Relaxed structures from a DFT study of N(CH3)3 adsorbed on Ni(111)

They can include metastable forms and reference structures, such as a clean host or a free molecule. Learned potentials proposed many of the starting structures, and made any amorphous part.

A slab (C3H9NNi64, net moment 39.5 μB), relaxed in rev-vdW-DF2 with the first 32 atoms held:
77
Lattice="9.8909 0 0 -4.9455 8.5658 0 0 0 22.5" pbc="T T F"
Ni 0 0 6
Ni 2.473 0 6
Ni 4.946 0 6
Ni 7.418 0 6
Ni -1.236 2.141 6
Ni 1.236 2.141 6
Ni 3.709 2.141 6
Ni 6.182 2.141 6
Ni -2.473 4.283 6
Ni 0 4.283 6
Ni 2.473 4.283 6
Ni 4.946 4.283 6
Ni -3.709 6.424 6
Ni -1.236 6.424 6
Ni 1.236 6.424 6
Ni 3.709 6.424 6
Ni 0 1.428 8.019
Ni 2.473 1.428 8.019
Ni 4.946 1.428 8.019
Ni 7.418 1.428 8.019
Ni -1.236 3.569 8.019
Ni 1.236 3.569 8.019
Ni 3.709 3.569 8.019
Ni 6.182 3.569 8.019
Ni -2.473 5.71 8.019
Ni 0 5.71 8.019
Ni 2.473 5.71 8.019
Ni 4.946 5.71 8.019
Ni -3.709 7.852 8.019
Ni -1.236 7.852 8.019
Ni 1.236 7.852 8.019
Ni 3.709 7.852 8.019
Ni 1.243 0.713 10.026
Ni 8.656 0.713 10.026
Ni 2.477 2.849 10.026
Ni 7.423 2.85 10.026
Ni 0.004 2.853 10.03
Ni 4.949 2.853 10.022
Ni -1.229 4.996 10.026
Ni 1.238 4.996 10.026
Ni 3.711 4.994 10.029
Ni 6.188 4.993 10.029
Ni -2.469 7.136 10.022
Ni 2.476 7.136 10.023
Ni 4.949 7.138 10.029
Ni 3.731 0.701 10.067
Ni 6.168 0.701 10.065
Ni 0.004 7.156 10.065
Ni -1.231 2.141 12.029
Ni 1.238 2.141 12.03
Ni 3.704 2.156 12.009
Ni 6.193 2.154 12.007
Ni -2.468 4.281 12.03
Ni 0.003 4.279 12.029
Ni 2.475 4.28 12.029
Ni 4.949 4.287 12.023
Ni -1.243 6.409 12.007
Ni 1.25 6.407 12.009
Ni 3.717 6.42 12.024
Ni 6.18 6.42 12.023
Ni -4.942 8.565 12.029
Ni -2.488 8.563 12.009
Ni 2.494 8.562 12.009
Ni 0.003 8.564 12.282
N 0.006 8.562 14.396
H 5.928 1.873 14.563
H 4.141 1.951 14.568
H 1.142 6.778 14.561
H -1.281 6.883 14.57
H 2.103 8.288 14.569
H -2.108 8.469 14.56
C 5.012 1.381 14.922
C 1.173 7.817 14.922
C -1.224 7.924 14.922
H 5.015 1.362 16.03
H 1.156 7.822 16.029
H -1.211 7.938 16.03

A slab (C3H9NNi64, net moment 39.5 μB), relaxed in rev-vdW-DF2 with the first 32 atoms held:
77
Lattice="9.8909 0 0 -4.9455 8.5658 0 0 0 22.5" pbc="T T F"
Ni 0 0 6
Ni 2.473 0 6
Ni 4.946 0 6
Ni 7.418 0 6
Ni -1.236 2.141 6
Ni 1.236 2.141 6
Ni 3.709 2.141 6
Ni 6.182 2.141 6
Ni -2.473 4.283 6
Ni 0 4.283 6
Ni 2.473 4.283 6
Ni 4.946 4.283 6
Ni -3.709 6.424 6
Ni -1.236 6.424 6
Ni 1.236 6.424 6
Ni 3.709 6.424 6
Ni 0 1.428 8.019
Ni 2.473 1.428 8.019
Ni 4.946 1.428 8.019
Ni 7.418 1.428 8.019
Ni -1.236 3.569 8.019
Ni 1.236 3.569 8.019
Ni 3.709 3.569 8.019
Ni 6.182 3.569 8.019
Ni -2.473 5.71 8.019
Ni 0 5.71 8.019
Ni 2.473 5.71 8.019
Ni 4.946 5.71 8.019
Ni -3.709 7.852 8.019
Ni -1.236 7.852 8.019
Ni 1.236 7.852 8.019
Ni 3.709 7.852 8.019
Ni 1.24 0.712 10.023
Ni 3.713 0.714 10.029
Ni 6.186 0.712 10.022
Ni 2.474 2.855 10.026
Ni 4.952 2.855 10.026
Ni -1.233 4.994 10.022
Ni 1.241 4.991 10.026
Ni 3.713 4.994 10.03
Ni 6.186 4.991 10.026
Ni -2.471 7.135 10.029
Ni 0.006 7.135 10.029
Ni 2.48 7.137 10.026
Ni 4.947 7.137 10.026
Ni 8.659 0.732 10.065
Ni -0.013 2.842 10.065
Ni 7.44 2.843 10.067
Ni 1.258 2.139 12.009
Ni 3.712 2.14 12.029
Ni 6.166 2.138 12.009
Ni -2.478 4.297 12.009
Ni 0.011 4.296 12.007
Ni 2.478 4.282 12.029
Ni 4.946 4.282 12.03
Ni -3.707 6.422 12.029
Ni -1.233 6.428 12.023
Ni 1.241 6.422 12.03
Ni 3.713 6.42 12.029
Ni -4.932 8.549 12.009
Ni 2.467 8.55 12.007
Ni -2.464 8.561 12.024
Ni -0.002 8.561 12.023
Ni -1.233 2.14 12.282
N -1.231 2.138 14.396
H 7.537 0.345 14.562
H 0.068 0.469 14.57
H 6.565 1.848 14.57
H 0.884 2.062 14.56
H -2.221 4.009 14.56
H -0.434 4.098 14.572
C 7.498 1.384 14.922
C 0.004 1.509 14.922
C -1.303 3.522 14.922
H 7.516 1.39 16.03
H -0.01 1.523 16.029
H -1.31 3.503 16.03

A slab (C3H9NNi64, net moment 39.5 μB), relaxed in rev-vdW-DF2 with the first 32 atoms held:
77
Lattice="9.8909 0 0 -4.9455 8.5658 0 0 0 22.5" pbc="T T F"
Ni 0 0 6
Ni 2.473 0 6
Ni 4.946 0 6
Ni 7.418 0 6
Ni -1.236 2.141 6
Ni 1.236 2.141 6
Ni 3.709 2.141 6
Ni 6.182 2.141 6
Ni -2.473 4.283 6
Ni 0 4.283 6
Ni 2.473 4.283 6
Ni 4.946 4.283 6
Ni -3.709 6.424 6
Ni -1.236 6.424 6
Ni 1.236 6.424 6
Ni 3.709 6.424 6
Ni 0 1.428 8.019
Ni 2.473 1.428 8.019
Ni 4.946 1.428 8.019
Ni 7.418 1.428 8.019
Ni -1.236 3.569 8.019
Ni 1.236 3.569 8.019
Ni 3.709 3.569 8.019
Ni 6.182 3.569 8.019
Ni -2.473 5.71 8.019
Ni 0 5.71 8.019
Ni 2.473 5.71 8.019
Ni 4.946 5.71 8.019
Ni -3.709 7.852 8.019
Ni -1.236 7.852 8.019
Ni 1.236 7.852 8.019
Ni 3.709 7.852 8.019
Ni 1.24 0.712 10.023
Ni 3.713 0.714 10.029
Ni 6.186 0.712 10.022
Ni 2.474 2.855 10.026
Ni 4.952 2.855 10.026
Ni -1.233 4.994 10.022
Ni 1.241 4.991 10.026
Ni 3.713 4.994 10.03
Ni 6.186 4.991 10.026
Ni -2.471 7.135 10.029
Ni 0.006 7.135 10.029
Ni 2.48 7.137 10.026
Ni 4.947 7.137 10.026
Ni 8.659 0.732 10.065
Ni -0.013 2.842 10.065
Ni 7.44 2.843 10.067
Ni 1.258 2.138 12.009
Ni 3.712 2.14 12.029
Ni 6.166 2.139 12.009
Ni -2.478 4.298 12.009
Ni 0.011 4.296 12.007
Ni 2.478 4.282 12.029
Ni 4.946 4.282 12.03
Ni -3.707 6.422 12.029
Ni -1.233 6.428 12.023
Ni 1.241 6.422 12.03
Ni 3.712 6.42 12.029
Ni -4.932 8.549 12.009
Ni 2.467 8.55 12.007
Ni -2.464 8.561 12.024
Ni -0.002 8.561 12.023
Ni -1.233 2.14 12.282
N -1.231 2.138 14.396
H -0.025 0.4 14.565
H 7.441 0.409 14.567
H 0.876 1.946 14.565
H 6.552 1.962 14.564
H -2.118 4.059 14.565
H -0.328 4.052 14.566
C -0.034 1.441 14.922
C 7.458 1.45 14.922
C -1.225 3.523 14.922
H -0.049 1.449 16.029
H 7.473 1.461 16.03
H -1.227 3.505 16.03
